Relaxed crystal structures

Cs2Mg3SnP4 (Cm), relaxed in HSEsol:
{"group": "Cm", "cell": {"a": 18.7, "b": 4.262, "c": 7.44, "beta": 113.6}, "sites": [["Cs", "2a", 0, 0, 0], ["Cs", "2a", 0.4971, 0, 0.5047], ["Mg", "2a", 0.1816, 0, 0.8391], ["Mg", "2a", 0.2928, 0, 0.6173], ["Mg", "2a", 0.6799, 0, 0.3613], ["Sn", "2a", 0.7994, 0, 0.1509], ["P", "2a", 0.1428, 0, 0.478], ["P", "2a", 0.3432, 0, 0.0153], ["P", "2a", 0.6531, 0, 0.9908], ["P", "2a", 0.8432, 0, 0.5147]]}

MgP2 (Pna21), relaxed in HSEsol:
{"group": "Pna2_1", "cell": {"a": 9.802, "b": 5.348, "c": 5.196}, "sites": [["Mg", "4a", 0.1488, 0.1009, 0], ["P", "4a", 0.0048, 0.7274, 0.1438], ["P", "4a", 0.1214, 0.4455, 0.3429]]}

Cs2SnP2 (Ibam), relaxed in HSEsol:
{"group": "Ibam", "cell": {"a": 7.557, "b": 14.256, "c": 6.706}, "sites": [["Cs", "8j", 0.159, 0.3522, 0], ["Sn", "4a", 0, 0, 0.25], ["P", "8j", 0.1725, 0.0957, 0]]}

Cs3P2 (C2/c), relaxed in HSEsol:
{"group": "C2/c", "cell": {"a": 9.026, "b": 9.016, "c": 9.279, "beta": 102.69}, "sites": [["Cs", "4e", 0, 0.1747, 0.25], ["Cs", "8f", 0.2172, 0.4568, 0.9842], ["P", "8f", 0.0782, 0.2153, 0.6786]]}

CsMgP (P4/nmm), relaxed in HSEsol:
{"group": "P4/nmm", "origin": 2, "cell": {"a": 4.484, "c": 8.384}, "sites": [["Cs", "2c", 0.25, 0.25, 0.3541], ["Mg", "2a", 0.75, 0.25, 0], ["P", "2c", 0.25, 0.25, 0.8365]]}

MgSnP2 (I-42d), relaxed in HSEsol:
{"group": "I-42d", "cell": {"a": 5.863, "c": 11.383}, "sites": [["Mg", "4a", 0, 0, 0], ["Sn", "4b", 0, 0, 0.5], ["P", "8d", 0.255, 0.25, 0.125]]}
